Relaxed structures from a DFT study of an ordered monolayer of the phosphonic acid C10H6F17O3P (R-PO(OH)2 → RPO3H* + ½ H2, R = 1H,1H,2H,2H-perfluorodecyl) on bare TiN(100)

They can include metastable forms, forms that only their symmetry keeps from distorting, and reference structures, such as a clean host or a free molecule. Many lattices were held, and may come from another functional. Learned potentials proposed many of the starting structures, and made any amorphous part.

A slab (20 C, 34 F, 10 H, 28 N, 6 O, 2 P and 28 Ti atoms), relaxed in rev-vdW-DF2 with the first 28 atoms held:
128
Lattice="-5.7992 7.4561 0 -5.7992 -3.3138 0 0 0 42" pbc="T T F"
Ti -6.214 -1.243 1
N -4.142 -0.829 1
Ti -2.071 -0.414 1
N 0 0 1
N -6.628 0.828 1
Ti -4.557 1.243 1
N -2.485 1.657 1
N -9.113 2.485 1
Ti -7.042 2.9 1
N -4.971 3.314 1
Ti -2.9 3.728 1
Ti -9.527 4.556 1
N -7.456 4.971 1
Ti -5.385 5.385 1
N -6.214 -1.243 3.112
Ti -4.142 -0.829 3.112
N -2.071 -0.414 3.112
Ti 0 0 3.112
Ti -6.628 0.828 3.112
N -4.557 1.243 3.112
Ti -2.485 1.657 3.112
Ti -9.113 2.485 3.112
N -7.042 2.9 3.112
Ti -4.971 3.314 3.112
N -2.9 3.728 3.112
N -9.527 4.557 3.112
Ti -7.456 4.971 3.112
N -5.385 5.385 3.112
Ti -6.193 -1.232 5.237
Ti -2.072 -0.41 5.23
Ti -4.575 1.231 5.239
N -2.485 1.656 5.248
N -9.108 2.488 5.238
Ti -7.016 2.886 5.221
Ti -2.896 3.722 5.229
Ti -9.552 4.568 5.223
N -7.461 4.966 5.239
Ti -5.386 5.384 5.216
N -4.138 -0.826 5.271
N -0.007 0.001 5.255
N -6.63 0.825 5.269
N -4.963 3.313 5.254
Ti -2.484 1.657 7.236
Ti -9.116 2.481 7.221
Ti -7.452 4.974 7.225
N -6.227 -1.231 7.334
N -4.536 1.233 7.339
N -7.059 2.92 7.319
N -9.512 4.531 7.327
N -5.385 5.386 7.345
Ti -4.139 -0.851 7.398
N -2.078 -0.419 7.352
N -8.692 0.417 7.354
Ti -6.623 0.841 7.404
Ti -4.962 3.334 7.367
Ti -5.812 7.438 7.368
O -5.83 -3.192 9.418
O -5.007 3.239 9.418
O -4.171 -1.168 9.519
O -6.527 1.109 9.474
P -5.013 -2.207 10.244
P -5.762 2.192 10.222
H -9.211 3.553 10.744
H -3.938 0.804 10.801
O -6.777 3.063 11.126
O -5.985 -1.379 11.224
C -4.624 1.431 11.395
C -9.836 4.214 11.366
H -6.682 -1.929 11.641
H -3.144 3.026 11.667
H -7.304 2.545 11.768
H -10.578 3.573 11.876
H -8.02 5.274 11.916
H -5.218 0.74 12.014
C -3.871 2.449 12.264
C -8.981 4.993 12.37
H -3.686 -1.537 12.697
H -4.563 3.164 12.739
F -2.219 0.814 12.797
C -3.14 1.713 13.365
F -8.315 2.886 13.362
C -8.736 4.197 13.636
F -7.165 -0.045 13.707
F -6.603 5.256 13.804
F -4.013 0.938 14.092
F -9.904 4.058 14.348
C -2.367 2.61 14.382
C -7.671 4.853 14.571
F -3.248 3.54 14.86
F -1.011 0.791 15.111
F -6.25 3.04 15.143
F -8.26 5.962 15.107
C -1.732 1.845 15.595
C -7.103 3.944 15.716
F -5.37 -0.515 15.835
F -5.392 5.53 16.247
F -8.137 3.271 16.298
F -2.744 1.378 16.385
C -6.563 -0.623 16.489
F -7.077 0.626 16.675
C -6.342 4.741 16.837
F -4.786 2.992 17.328
F -7.256 5.529 17.467
F -0.528 0.68 17.78
F -3.969 -1.569 17.904
C -6.318 -1.276 17.903
C -5.636 3.868 17.931
F -4.748 0.47 18.319
F -9.407 1.727 18.367
C -4.95 -0.862 18.536
F -6.595 3.164 18.605
F -7.33 -0.901 18.737
C -4.793 4.713 18.962
F -5.45 5.865 19.279
F -4.068 2.693 20.024
C -4.836 -1.123 20.076
F -2.657 -0.117 20.142
F -8.547 5.14 20.201
C -4.495 3.96 20.301
F -5.432 -2.311 20.389
C -3.361 -1.18 20.597
F -7.998 1.316 20.611
F -5.476 -0.121 20.742
F -5.643 3.892 21.035
C -9.21 1.326 21.201
F -9.556 2.605 21.476
F -3.371 -1.149 21.949
F -3.328 3.953 22.365

A slab (10 C, 17 F, 5 H, 16 N, 3 O, 1 P and 16 Ti atoms), relaxed in rev-vdW-DF2 with the first 16 atoms held:
68
Lattice="4.9708 -3.3138 0 3.3138 4.9708 0 0 0 42" pbc="T T F"
N 2.485 -1.657 1
Ti 4.556 -1.243 1
N 0 0 1
Ti 2.071 0.414 1
N 4.142 0.828 1
Ti 6.213 1.243 1
N 1.657 2.485 1
Ti 3.728 2.9 1
Ti 2.485 -1.657 3.112
N 4.556 -1.243 3.112
Ti 0 0 3.112
N 2.071 0.414 3.112
Ti 4.142 0.828 3.112
N 6.213 1.243 3.112
Ti 1.657 2.485 3.112
N 3.728 2.9 3.112
Ti 4.545 -1.263 5.243
Ti 2.056 0.395 5.248
N 4.141 0.829 5.242
Ti 6.227 1.263 5.241
N 1.657 2.485 5.247
Ti 3.74 2.92 5.246
N 2.485 -1.656 5.261
N 0 0 5.263
Ti 4.138 0.828 7.233
Ti 1.657 2.481 7.245
N 4.57 -1.223 7.346
N 6.2 1.226 7.327
Ti 2.479 -1.649 7.395
N 2.078 0.424 7.388
N 3.72 2.885 7.375
Ti 3.322 4.964 7.399
O 8.097 1.698 9.481
O 5.944 3.194 9.48
P 6.815 2.144 10.159
O 5.942 0.791 10.406
H 5.016 1.012 10.638
H 4.741 -1.446 11.608
C 3.952 -2.196 11.797
H 2.313 -0.764 12.02
F 4.149 2.184 12.185
H 7.736 1.956 12.358
C 2.84 -1.526 12.618
C 5.104 2.485 13.156
H 3.296 -1.019 13.484
F 5.661 1.282 13.537
F 2.158 2.237 13.954
F 3.919 4.321 14.089
C 4.353 3.055 14.401
C 3.123 2.229 14.919
F 3.527 0.937 15.123
F 5.272 3.158 15.409
F 5.244 -1.29 15.781
F 7.124 0.758 16.09
C 2.501 2.762 16.264
C 6.2 -1.341 16.754
F 1.586 0.67 16.955
F 3.452 2.68 17.237
F 3.419 -1.763 17.685
F 5.101 0.478 17.838
C 5.567 -0.782 18.083
C 4.381 -1.64 18.644
F 4.841 -2.882 18.976
F 6.528 -0.716 19.049
F 3.128 0.151 19.663
C 3.683 -1.054 19.917
F 6.016 3.061 20.289
F 4.558 -0.928 20.939

A slab (10 C, 17 F, 5 H, 16 N, 3 O, 1 P and 16 Ti atoms), relaxed in rev-vdW-DF2 with the first 16 atoms held:
68
Lattice="5.7992 3.3138 0 -4.9708 3.3138 0 0 0 42" pbc="T T F"
N 0 0 1
N -2.485 1.657 1
Ti -0.414 2.071 1
N 1.657 2.485 1
Ti 3.728 2.9 1
Ti -2.9 3.728 1
N -0.828 4.142 1
Ti 1.243 4.556 1
Ti 0 0 3.112
Ti -2.485 1.657 3.112
N -0.414 2.071 3.112
Ti 1.657 2.485 3.112
N 3.728 2.9 3.112
N -2.9 3.728 3.112
Ti -0.828 4.142 3.112
N 1.243 4.557 3.112
N -2.483 1.662 5.245
Ti -0.395 2.056 5.23
Ti 3.728 2.901 5.231
Ti -2.917 3.742 5.231
N -0.83 4.138 5.243
Ti 1.244 4.557 5.236
N 1.66 2.49 5.263
N 0.826 6.623 5.259
Ti -0.822 4.147 7.233
Ti 3.306 4.968 7.24
N -0.427 2.088 7.325
N -2.882 3.713 7.333
Ti 1.666 2.485 7.383
N 3.727 2.899 7.353
Ti 5.794 3.313 7.379
N 1.242 4.557 7.376
O 0.013 0.208 9.445
O 1.619 2.281 9.499
P 0.586 1.404 10.192
O -0.69 2.328 10.608
H -0.404 3.231 10.856
H -2.878 3.412 11.468
C 1.235 0.735 11.747
H 0.48 5.885 11.666
H 1.597 1.546 12.4
C 0.964 6.528 12.42
H -0.642 0.551 12.848
F 2.441 4.749 13.018
F -0.154 3.949 13.188
C 1.493 5.63 13.515
C 0.351 4.784 14.168
F -3.687 3.053 14.504
F -0.641 5.647 14.537
F -0.813 2.131 15.03
F 1.744 3.063 15.044
C 0.734 3.906 15.409
C -0.446 3.038 15.986
F -1.5 3.861 16.247
F 1.179 4.741 16.392
F 4.082 3.841 16.938
F 0.943 1.41 17.038
C -0.096 2.252 17.304
C -1.289 1.41 17.889
F -2.309 2.262 18.197
F 0.289 3.148 18.26
F 3.227 2.152 18.884
F 0.888 6.334 18.899
C 4.858 3.903 19.178
C 3.669 3.072 19.77
F 2.639 3.87 20.124
F -0.522 1.443 20.158
F 4.114 2.426 20.872

A slab (10 C, 17 F, 5 H, 16 N, 3 O, 1 P and 16 Ti atoms), relaxed in rev-vdW-DF2 with the first 16 atoms held:
68
Lattice="4.9708 -3.3138 0 3.3138 4.9708 0 0 0 42" pbc="T T F"
N 2.485 -1.657 1
Ti 4.556 -1.243 1
N 0 0 1
Ti 2.071 0.414 1
N 4.142 0.828 1
Ti 6.213 1.243 1
N 1.657 2.485 1
Ti 3.728 2.9 1
Ti 2.485 -1.657 3.112
N 4.556 -1.243 3.112
Ti 0 0 3.112
N 2.071 0.414 3.112
Ti 4.142 0.828 3.112
N 6.213 1.243 3.112
Ti 1.657 2.485 3.112
N 3.728 2.9 3.112
N 2.485 -1.657 5.245
Ti 4.576 -1.256 5.243
Ti 2.052 0.427 5.242
N 4.143 0.829 5.244
Ti 6.234 1.231 5.245
Ti 3.708 2.914 5.248
N 0 0 5.263
N 1.657 2.486 5.26
Ti 4.142 0.833 7.237
Ti 5.796 3.313 7.241
N 4.536 -1.229 7.336
N 2.092 0.401 7.342
N 6.201 1.252 7.373
Ti 1.662 2.494 7.39
N 3.739 2.893 7.387
Ti 3.31 4.964 7.4
O 5.056 -3.139 9.481
O 6.508 -0.967 9.46
P 5.543 -1.89 10.192
O 4.197 -1.089 10.609
H 4.333 -0.406 11.297
H 3.187 2.138 11.398
H 1.858 -0.038 11.517
C 1.393 0.937 11.74
C 2.461 1.943 12.204
H 0.634 0.765 12.52
H 2.019 2.916 12.479
F 5.296 2.356 12.928
F 3.696 0.13 13.135
C 3.175 1.399 13.423
C 4.373 2.257 13.943
F 3.893 3.509 14.215
F 2.285 1.232 14.455
F 4.002 -2.451 14.834
F 5.568 0.441 14.911
C 5.098 1.691 15.216
C 6.306 2.539 15.759
F 2.579 -1.149 15.933
F 4.177 1.594 16.218
F 0.937 0.69 16.854
F 7.188 0.687 16.975
C 6.881 2.008 17.124
F 4.709 -0.879 17.491
C 4.858 -2.227 17.628
F 5.922 2.146 18.089
F 2.433 -0.097 18.951
F 2.226 2.089 19.035
C 5.189 -2.528 19.14
C 1.732 0.919 19.492
F 3.162 4.483 19.458
F 4.496 -1.662 19.928
F 1.879 0.877 20.835

A slab (10 C, 17 F, 5 H, 16 N, 3 O, 1 P and 16 Ti atoms), relaxed in rev-vdW-DF2 with the first 16 atoms held:
68
Lattice="4.9708 -3.3138 0 3.3138 4.9708 0 0 0 42" pbc="T T F"
N 2.485 -1.657 1
Ti 4.556 -1.243 1
N 0 0 1
Ti 2.071 0.414 1
N 4.142 0.828 1
Ti 6.213 1.243 1
N 1.657 2.485 1
Ti 3.728 2.9 1
Ti 2.485 -1.657 3.112
N 4.556 -1.243 3.112
Ti 0 0 3.112
N 2.071 0.414 3.112
Ti 4.142 0.828 3.112
N 6.213 1.243 3.112
Ti 1.657 2.485 3.112
N 3.728 2.9 3.112
N 0.006 0.002 5.233
N 4.138 0.829 5.245
Ti 6.225 1.243 5.211
N 2.485 -1.657 5.272
Ti 4.56 -1.251 5.257
Ti 2.063 0.413 5.266
N 1.658 2.485 5.276
Ti 3.725 2.91 5.264
Ti 4.094 0.817 7.25
N 6.22 1.241 7.221
Ti 0.061 0.025 7.293
N 4.551 -1.235 7.37
Ti 6.609 -0.774 7.398
N 2.08 0.417 7.426
N 3.727 2.895 7.383
Ti 5.807 3.253 7.377
O 6.338 -0.12 9.527
O 5.821 2.528 9.496
O 8.178 1.645 9.574
H 3.832 4.239 9.828
P 6.604 1.312 9.981
C 6.468 1.36 11.789
F 1.381 -0.703 11.935
H 5.436 1.013 11.972
H 6.505 2.414 12.091
H 2.655 2.841 12.176
C 7.414 0.504 12.644
C 3.776 4.496 12.945
F 5.296 -2.417 13.049
H 6.921 0.297 13.606
F 3.334 -0.304 13.758
F 4.685 2.662 14.146
C 4.413 4.002 14.285
C 2.403 -0.233 14.757
F 2.102 1.081 14.984
F 3.476 4.146 15.271
F 5.23 0.012 15.632
F 3.43 -2.104 15.827
C 3.036 -0.82 16.075
C 4.281 -0.022 16.615
F 3.897 1.254 16.905
F 2.079 -0.832 17.046
F 5.442 -1.873 17.581
F 7.056 0.409 17.583
C 4.934 -0.647 17.905
C 6.092 0.207 18.527
F 3.973 -0.807 18.861
F 5.602 1.417 18.928
F 2.395 1.696 19.464
C 6.792 -0.435 19.772
F 2.787 3.729 20.193
F 5.913 -0.624 20.78
